Relaxed structures from a DFT study of the reaction SiHCl* → Si* + HCl(g) (elimination from an adsorbed fragment; the group's Cl leaves with one of its own H atoms) bridging neighbouring atoms of two dimers in one row (Si and Si) on otherwise H-covered Si(001)-2×1

They can include metastable forms and reference structures, such as a clean host or a free molecule. Learned potentials proposed many of the starting structures, and made any amorphous part.

A slab (ClH47Si113), relaxed in r2SCAN+rVV10 with the first 64 atoms held:
161
Lattice="15.3748 0 0 0 15.3748 0 0 0 25" pbc="T T F"
H 1.922 0.789 6
H 5.766 0.789 6
H 9.609 0.789 6
H 13.453 0.789 6
H 1.922 3.055 6
H 5.766 3.055 6
H 9.609 3.055 6
H 13.453 3.055 6
H 1.922 4.633 6
H 5.766 4.633 6
H 9.609 4.633 6
H 13.453 4.633 6
H 1.922 6.899 6
H 5.766 6.899 6
H 9.609 6.899 6
H 13.453 6.899 6
H 1.922 8.476 6
H 5.766 8.476 6
H 9.609 8.476 6
H 13.453 8.476 6
H 1.922 10.742 6
H 5.766 10.742 6
H 9.609 10.742 6
H 13.453 10.742 6
H 1.922 12.32 6
H 5.766 12.32 6
H 9.609 12.32 6
H 13.453 12.32 6
H 1.922 14.586 6
H 5.766 14.586 6
H 9.609 14.586 6
H 13.453 14.586 6
Si 1.922 1.922 6.968
Si 5.766 1.922 6.968
Si 9.609 1.922 6.968
Si 13.453 1.922 6.968
Si 1.922 5.766 6.968
Si 5.766 5.766 6.968
Si 9.609 5.766 6.968
Si 13.453 5.766 6.968
Si 1.922 9.609 6.968
Si 5.766 9.609 6.968
Si 9.609 9.609 6.968
Si 13.453 9.609 6.968
Si 1.922 13.453 6.968
Si 5.766 13.453 6.968
Si 9.609 13.453 6.968
Si 13.453 13.453 6.968
Si 0 1.922 8.327
Si 3.844 1.922 8.327
Si 7.687 1.922 8.327
Si 11.531 1.922 8.327
Si 0 5.766 8.327
Si 3.844 5.766 8.327
Si 7.687 5.766 8.327
Si 11.531 5.766 8.327
Si 0 9.609 8.327
Si 3.844 9.609 8.327
Si 7.687 9.609 8.327
Si 11.531 9.609 8.327
Si 0 13.453 8.327
Si 3.844 13.453 8.327
Si 7.687 13.453 8.327
Si 11.531 13.453 8.327
Si 15.335 0 9.685
Si 3.88 3.847 9.693
Si 7.651 3.846 9.693
Si 11.543 3.85 9.7
Si 15.335 3.844 9.685
Si 3.874 7.681 9.677
Si 7.653 7.684 9.678
Si 11.584 7.673 9.666
Si 15.352 7.685 9.68
Si 3.874 11.538 9.677
Si 7.653 11.535 9.678
Si 11.584 11.545 9.665
Si 15.352 11.534 9.68
Si 3.88 15.371 9.693
Si 7.651 15.372 9.693
Si 11.543 15.368 9.7
Si 9.629 7.649 10.915
Si 9.629 11.57 10.915
Si 1.917 0.001 10.957
Si 1.917 3.842 10.957
Si 9.586 3.861 10.998
Si 1.927 7.688 10.961
Si 1.927 11.53 10.961
Si 9.586 15.357 10.998
Si 13.442 0 11.129
Si 13.442 3.843 11.129
Si 5.771 3.853 11.149
Si 5.758 7.673 11.114
Si 13.465 7.678 11.113
Si 5.758 11.545 11.114
Si 13.464 11.54 11.113
Si 5.771 15.365 11.149
Si 9.71 9.609 12.12
Si 1.915 1.922 12.275
Si 9.595 1.922 12.293
Si 1.913 5.764 12.272
Si 9.57 5.797 12.335
Si 1.949 9.609 12.279
Si 9.569 13.421 12.335
Si 1.913 13.455 12.272
Si 5.762 1.922 12.542
Si 13.442 1.922 12.533
Si 13.441 5.766 12.53
Si 5.747 9.609 12.472
Si 13.491 9.609 12.489
Si 13.441 13.452 12.53
Si 5.77 5.783 12.566
Si 5.77 13.436 12.566
Si 7.87 9.609 13.484
Si 11.459 9.609 13.683
Si 0.101 1.922 13.768
Si 3.725 1.922 13.773
Si 7.788 1.922 13.792
Si 11.412 1.922 13.782
Si 0.099 5.765 13.765
Si 3.719 5.766 13.77
Si 11.412 5.775 13.786
Si 0.122 9.609 13.752
Si 3.754 9.609 13.792
Si 11.412 13.443 13.786
Si 0.099 13.453 13.765
Si 3.719 13.452 13.77
Si 7.769 5.834 13.895
Si 7.769 13.385 13.894
Si 10.831 7.742 14.95
Si 10.83 11.477 14.95
Si 0.708 -0.001 14.987
Si 3.116 -0.001 14.991
Si 0.708 3.844 14.987
Si 3.116 3.844 14.991
Si 8.396 3.85 15.029
Si 10.808 3.849 15.005
Si 0.707 7.689 14.978
Si 3.112 7.683 14.994
Si 8.431 7.889 14.98
Si 8.431 11.329 14.979
Si 0.707 11.53 14.978
Si 3.112 11.536 14.994
Si 8.396 15.369 15.029
Si 10.808 15.37 15.005
H 11.375 7.796 16.34
H 11.375 11.423 16.34
H 7.888 0.041 16.432
H 0.17 3.845 16.38
H 3.65 3.846 16.385
H 7.888 3.802 16.432
H 11.351 3.846 16.395
H 0.165 7.697 16.369
H 3.613 7.652 16.397
H 0.165 11.52 16.369
H 3.613 11.567 16.397
H 0.17 15.373 16.38
H 3.65 15.373 16.385
H 11.351 15.373 16.395
Si 7.88 9.609 16.58
Cl 5.849 9.609 16.999
H 8.56 9.609 17.907

A slab (H46Si113), relaxed in r2SCAN+rVV10 with the first 64 atoms held:
159
Lattice="15.3748 0 0 0 15.3748 0 0 0 25" pbc="T T F"
H 1.922 0.789 6
H 5.766 0.789 6
H 9.609 0.789 6
H 13.453 0.789 6
H 1.922 3.055 6
H 5.766 3.055 6
H 9.609 3.055 6
H 13.453 3.055 6
H 1.922 4.633 6
H 5.766 4.633 6
H 9.609 4.633 6
H 13.453 4.633 6
H 1.922 6.899 6
H 5.766 6.899 6
H 9.609 6.899 6
H 13.453 6.899 6
H 1.922 8.476 6
H 5.766 8.476 6
H 9.609 8.476 6
H 13.453 8.476 6
H 1.922 10.742 6
H 5.766 10.742 6
H 9.609 10.742 6
H 13.453 10.742 6
H 1.922 12.32 6
H 5.766 12.32 6
H 9.609 12.32 6
H 13.453 12.32 6
H 1.922 14.586 6
H 5.766 14.586 6
H 9.609 14.586 6
H 13.453 14.586 6
Si 1.922 1.922 6.968
Si 5.766 1.922 6.968
Si 9.609 1.922 6.968
Si 13.453 1.922 6.968
Si 1.922 5.766 6.968
Si 5.766 5.766 6.968
Si 9.609 5.766 6.968
Si 13.453 5.766 6.968
Si 1.922 9.609 6.968
Si 5.766 9.609 6.968
Si 9.609 9.609 6.968
Si 13.453 9.609 6.968
Si 1.922 13.453 6.968
Si 5.766 13.453 6.968
Si 9.609 13.453 6.968
Si 13.453 13.453 6.968
Si 0 1.922 8.327
Si 3.844 1.922 8.327
Si 7.687 1.922 8.327
Si 11.531 1.922 8.327
Si 0 5.766 8.327
Si 3.844 5.766 8.327
Si 7.687 5.766 8.327
Si 11.531 5.766 8.327
Si 0 9.609 8.327
Si 3.844 9.609 8.327
Si 7.687 9.609 8.327
Si 11.531 9.609 8.327
Si 0 13.453 8.327
Si 3.844 13.453 8.327
Si 7.687 13.453 8.327
Si 11.531 13.453 8.327
Si 15.343 0.001 9.684
Si 3.885 3.847 9.692
Si 7.656 3.846 9.691
Si 11.553 3.849 9.696
Si 15.343 3.843 9.684
Si 3.861 7.677 9.667
Si 7.659 7.686 9.679
Si 11.568 7.684 9.682
Si 15.346 7.685 9.679
Si 3.861 11.541 9.667
Si 7.659 11.532 9.679
Si 11.568 11.534 9.682
Si 15.346 11.533 9.679
Si 3.885 15.371 9.693
Si 7.656 15.373 9.691
Si 11.553 15.37 9.696
Si 1.924 0.001 10.958
Si 1.924 3.843 10.958
Si 9.597 3.859 10.988
Si 1.922 7.687 10.959
Si 9.614 7.677 10.959
Si 1.921 11.532 10.959
Si 9.614 11.541 10.959
Si 9.597 15.36 10.988
Si 13.454 0.002 11.126
Si 13.453 3.842 11.126
Si 5.778 3.852 11.146
Si 5.748 7.658 11.083
Si 13.463 7.681 11.117
Si 13.463 11.538 11.117
Si 5.748 11.56 11.083
Si 5.778 15.366 11.146
Si 1.923 1.922 12.275
Si 9.603 1.922 12.287
Si 1.924 5.765 12.274
Si 9.587 5.789 12.324
Si 1.945 9.609 12.273
Si 9.692 9.609 12.251
Si 9.587 13.429 12.324
Si 1.924 13.454 12.274
Si 5.705 9.609 12.394
Si 5.772 1.922 12.539
Si 13.451 1.922 12.532
Si 13.46 5.763 12.526
Si 13.502 9.609 12.499
Si 13.46 13.456 12.526
Si 5.778 5.784 12.555
Si 5.778 13.434 12.555
Si 7.737 9.609 13.543
Si 11.494 9.609 13.741
Si 0.11 1.922 13.769
Si 3.736 1.922 13.77
Si 7.798 1.922 13.788
Si 11.419 1.922 13.776
Si 0.115 5.767 13.769
Si 3.735 5.767 13.768
Si 11.434 5.765 13.774
Si 0.135 9.609 13.761
Si 3.764 9.609 13.765
Si 0.115 13.451 13.769
Si 3.735 13.451 13.768
Si 11.434 13.454 13.774
Si 7.785 5.848 13.868
Si 7.786 13.371 13.868
Si 0.72 0 14.988
Si 3.129 -0.001 14.988
Si 0.72 3.844 14.988
Si 3.128 3.845 14.989
Si 10.816 3.847 14.997
Si 8.404 3.861 15.015
Si 0.735 7.69 14.984
Si 3.145 7.692 14.986
Si 10.872 7.712 14.968
Si 8.48 7.842 15.017
Si 8.48 11.377 15.017
Si 0.735 11.529 14.984
Si 3.145 11.527 14.986
Si 10.872 11.507 14.968
Si 8.404 15.357 15.015
Si 10.815 15.371 14.998
Si 7.172 9.609 15.895
H 0.185 -0.001 16.382
H 7.896 0.024 16.418
H 11.357 -0.001 16.389
H 0.184 3.845 16.381
H 3.664 3.846 16.382
H 7.897 3.818 16.418
H 11.358 3.846 16.389
H 0.198 7.697 16.377
H 3.676 7.69 16.38
H 11.401 7.731 16.364
H 0.198 11.52 16.377
H 3.676 11.529 16.38
H 11.402 11.488 16.364
H 3.664 15.373 16.382
